Relaxed surfaces of LaIrCu (Imma)

Miller indices refer to the conventional cell with roughly a = 5.1 Å, b = 5.7 Å, c = 7.8 Å. A slab's termination, or an adsorbate's site, needn't be the most stable one. Unless it was free, the lattice is the bulk crystal's, which may come from another functional.

A (001) slab (16 Cu, 16 Ir and 16 La atoms), relaxed in r2SCAN:
48
Lattice="5.0185 0 0 0 11.359 0 0 0 31.0858" pbc="T T F"
Cu 1.244 9.939 8.125
Cu 3.775 9.939 8.125
La 0 1.453 8.586
La 0 7.067 8.586
Ir 2.509 0.165 9.744
Ir 2.509 8.355 9.744
Ir 2.509 2.896 9.87
Ir 2.509 5.624 9.87
La 0 4.26 10.711
La 0 9.939 10.699
Cu 1.233 1.432 11.67
Cu 3.786 1.432 11.67
Cu 1.233 7.087 11.67
Cu 3.786 7.087 11.67
La 2.509 9.939 12.601
La 2.509 4.26 12.676
Ir 0 2.838 13.65
Ir 0 5.681 13.65
Ir 0 8.521 13.595
Ir 0 11.358 13.595
La 2.509 1.404 14.569
La 2.509 7.115 14.569
Cu 1.254 9.939 15.516
Cu 3.764 9.939 15.516
Cu 1.255 4.26 15.57
Cu 3.763 4.26 15.57
La 0 1.436 16.517
La 0 7.083 16.517
Ir 2.509 0.002 17.436
Ir 2.509 8.517 17.436
Ir 2.509 2.841 17.491
Ir 2.509 5.678 17.491
La 0 9.939 18.409
La 0 4.26 18.484
Cu 1.276 1.408 19.415
Cu 3.742 1.408 19.415
Cu 1.276 7.112 19.415
Cu 3.742 7.112 19.415
La 2.509 4.26 20.387
La 2.509 9.939 20.374
Ir 0 8.575 21.215
Ir 0 11.303 21.215
Ir 0 2.675 21.342
Ir 0 5.844 21.342
La 2.509 1.387 22.5
La 2.509 7.132 22.5
Cu 1.265 4.26 22.96
Cu 3.753 4.26 22.96

A (001) slab (8 Cu, 8 Ir and 8 La atoms), relaxed in r2SCAN with the first 9 atoms held:
24
Lattice="5.0185 0 0 0 5.6795 0 0 0 30.1218" pbc="T T F"
La 2.509 4.26 12.645
Ir 0 0 13.612
Ir 0 2.84 13.612
La 2.509 1.42 14.579
Cu 1.255 4.26 15.543
Cu 3.764 4.26 15.543
La 0 1.42 16.507
Ir 2.509 0 17.474
Ir 2.509 2.84 17.474
Cu 1.242 4.26 8.106
Cu 3.776 4.26 8.106
La 0 1.42 8.461
Ir 2.509 0.102 9.778
Ir 2.509 2.738 9.778
La 0 4.26 10.705
Cu 1.238 1.42 11.676
Cu 3.781 1.42 11.676
La 0 4.26 18.448
Cu 1.278 1.42 19.43
Cu 3.741 1.42 19.43
La 2.509 4.26 20.401
Ir 0 2.872 21.245
Ir 0 5.647 21.245
La 2.509 1.42 22.354

A (101) slab (16 Cu, 16 Ir and 16 La atoms), relaxed in r2SCAN:
48
Lattice="5.4103 0 0 -0.5518 9.6685 0 0 0 32.4723" pbc="T T F"
Cu 2.503 6.6 8.084
La 3.542 0.375 8.286
La -0.058 5.193 8.29
Cu 1.198 2.406 9.839
Ir 3.923 2.492 9.949
Ir 2.49 4.769 9.906
Cu 3.694 7.326 9.97
Ir 0.925 7.351 9.952
Ir -0.435 9.66 10.013
La 5.052 4.768 11.474
La 2.069 9.623 11.476
Cu 2.347 3.129 12.016
Cu 4.804 7.944 12.083
La 2.162 6.322 12.508
La 5.152 1.512 12.575
Ir 2.34 1.434 14.134
Ir 0.837 3.859 14.134
Cu 3.538 3.85 14.121
Ir 4.761 6.268 14.15
Cu 0.574 8.69 14.142
Ir 3.276 8.691 14.154
La 4.93 1.368 15.716
La 1.95 6.211 15.681
Cu 4.703 4.564 16.227
Cu 1.727 9.41 16.245
La 2.052 2.938 16.756
La 4.481 7.763 16.791
Ir 0.735 0.447 18.339
Ir 4.643 2.872 18.338
Cu 0.446 5.284 18.33
Ir 3.154 5.283 18.319
Ir 1.669 7.706 18.322
Cu 3.444 0.456 18.351
La 1.831 2.793 19.897
La 4.269 7.653 19.964
Cu 1.627 6.031 20.389
Cu 4.635 1.176 20.457
La 4.362 4.351 20.996
La 1.379 9.206 20.998
Ir 3.059 1.813 22.523
Ir 1.455 4.314 22.459
Ir 0.096 6.624 22.52
Cu 2.737 6.649 22.502
Cu 0.374 1.9 22.634
Ir 3.94 9.206 22.566
La 3.441 3.931 24.186
La 1.078 8.782 24.182
Cu 3.928 7.374 24.388

A (013) slab (20 Cu, 20 Ir and 20 La atoms), relaxed in r2SCAN:
60
Lattice="9.6843 0 0 -2.6006 9.6942 0 0 0 27.3634" pbc="T T F"
La 4.958 6.366 8.004
Ir 4.581 8.914 8.232
La 2.293 0.598 8.475
La 1.334 5.6 8.618
La 5.715 1.674 8.979
Cu 8.868 1.068 9.138
Cu 6.973 8.363 9.12
Cu 8.4 3.587 9.164
Ir 3.446 3.651 9.159
Cu 7.795 5.98 9.172
Ir 2.159 8.36 9.152
Ir 1.025 2.746 10.118
Ir -0.335 7.825 10.077
La 5.613 4.358 10.916
La 4.429 8.771 11
Cu 3.277 2.154 11.314
Ir 7.947 2.2 11.313
Cu 1.314 9.492 11.32
Cu 2.532 4.617 11.394
Cu 1.895 6.99 11.382
Ir 6.784 6.957 11.435
La 0.694 0.211 11.574
La -0.693 4.988 11.626
Ir 5.61 1.553 12.402
Ir 4.264 6.314 12.653
La -0.49 7.646 13.338
La 0.779 2.831 13.385
Cu 7.908 0.834 13.604
Ir 3.153 0.837 13.679
Cu 7.271 3.25 13.682
Ir 1.706 5.663 13.685
Cu 5.971 8.097 13.682
Cu 6.634 5.666 13.76
La 4.08 3.668 13.978
La 2.747 8.547 14.026
Ir 0.594 0.185 14.71
Ir -0.752 4.946 14.961
La 5.551 1.511 15.737
La 4.165 6.288 15.789
Ir 5.158 9.237 15.929
Cu 2.326 1.882 15.97
Cu 1.581 4.345 16.05
Cu 0.944 6.701 16.044
Cu 0.363 9.204 15.981
Ir 6.596 4.299 16.051
La 8.929 2.141 16.447
La 7.513 7.423 16.363
Ir 3.833 3.754 17.246
Ir 2.593 8.369 17.286
Cu 6.748 0.519 18.192
Ir 1.412 2.848 18.205
Cu 6.143 2.912 18.2
Cu 5.675 5.431 18.226
Ir 0.099 7.833 18.212
Cu 4.969 7.831 18.243
La -0.857 4.826 18.384
La 3.524 0.899 18.745
La 2.565 5.901 18.889
Ir 7.361 7.28 19.132
La 9.585 0.133 19.359

A (011) slab (12 Cu, 12 Ir and 12 La atoms), relaxed in r2SCAN:
36
Lattice="5.0185 0 0 0 9.5864 0 0 0 29.3663" pbc="T T F"
Ir 0 0.029 8.15
La 2.509 8.366 8.076
La 0 2.689 8.313
Ir 2.509 3.105 10.143
Cu 1.253 5.43 10.073
Cu 3.765 5.43 10.073
Ir 0 7.817 10.093
Cu 1.274 0.692 10.278
Cu 3.745 0.692 10.278
La 2.509 7.761 11.679
La 0 3.113 11.799
Ir 2.509 1.451 12.446
Ir 0 6.245 12.392
La 2.509 4.639 12.996
La 0 9.356 12.971
Cu 1.252 2.141 14.691
Cu 3.767 2.141 14.691
Ir 0 4.539 14.683
Cu 1.252 6.938 14.675
Cu 3.767 6.938 14.675
Ir 2.509 9.332 14.683
La 2.509 4.44 16.37
La 0 9.309 16.395
Ir 2.509 7.627 16.921
Ir 0 2.833 16.974
La 0 5.966 17.567
La 2.509 1.317 17.687
Cu 1.274 8.387 19.089
Cu 3.745 8.387 19.089
Ir 2.509 5.974 19.223
Ir 0 1.262 19.274
Cu 1.253 3.648 19.293
Cu 3.765 3.648 19.293
La 0 6.39 21.053
Ir 0 9.049 21.217
La 2.509 0.712 21.29

A (101) slab (24 Cu, 24 Ir and 24 La atoms), relaxed in r2SCAN with the first 33 atoms held:
72
Lattice="9.2102 0 0 -4.6051 8.5193 0 0 0 32.4723" pbc="T T F"
Cu 6.404 1.42 12.555
Cu 1.799 4.26 12.555
Cu -2.806 7.099 12.555
La 3.291 1.42 13.082
La -1.314 4.26 13.082
La 3.291 7.099 13.082
Ir 0.864 0 14.659
Ir 5.469 0 14.659
Cu 7.772 1.42 14.659
Ir 0.864 2.84 14.659
Ir 5.469 2.84 14.659
Cu 3.166 4.26 14.659
Ir 0.864 5.68 14.659
Ir 5.469 5.68 14.659
Cu -1.439 7.099 14.659
La 3.042 1.42 16.236
La -1.563 4.26 16.236
La 3.042 7.099 16.236
Cu -0.071 1.42 16.763
Cu 4.534 4.26 16.763
Cu -0.071 7.099 16.763
La 6.026 1.42 17.29
La 1.421 4.26 17.29
La -3.185 7.099 17.29
Ir 3.598 0 18.867
Ir 8.203 0 18.867
Cu 1.296 1.42 18.867
Ir -1.007 2.84 18.867
Ir 3.598 2.84 18.867
Cu 5.901 4.26 18.867
Ir -1.007 5.68 18.867
Ir 3.598 5.68 18.867
Cu 1.296 7.099 18.867
La 2.139 4.26 8.124
Cu 3.354 1.635 8.514
Cu -0.727 4.26 8.521
Cu 3.354 6.884 8.514
La -0.067 1.082 8.569
La 5.709 4.26 8.621
La -0.067 7.437 8.569
Ir 7.246 0.007 10.363
Cu 5.023 1.455 10.372
Ir 7.34 2.771 10.416
Ir -1.87 5.748 10.416
Cu 5.023 7.064 10.372
Ir -1.964 8.512 10.363
Ir 2.671 2.854 10.582
Cu 0.396 4.26 10.569
Ir 2.671 5.666 10.582
La 0.297 1.401 11.934
La 0.297 7.118 11.934
La 4.964 4.26 11.953
La 5.584 1.764 20.564
La 1.652 4.26 20.616
La -3.626 6.755 20.564
Cu 2.665 1.298 20.986
Cu -1.754 4.26 20.976
Cu 2.665 7.221 20.986
La -0.428 1.461 21.424
La -0.428 7.058 21.424
Ir 1.668 2.658 23.015
Ir 6.492 2.891 23.039
Ir -2.718 5.629 23.039
Ir 1.668 5.862 23.015
Ir 6.334 0.001 23.075
Ir -2.876 8.518 23.075
Cu 4.069 1.268 23.153
Cu -0.412 4.26 23.156
Cu 4.069 7.251 23.153
La 3.881 4.26 23.793
La 7.97 1.398 24.698
La -1.241 7.121 24.698
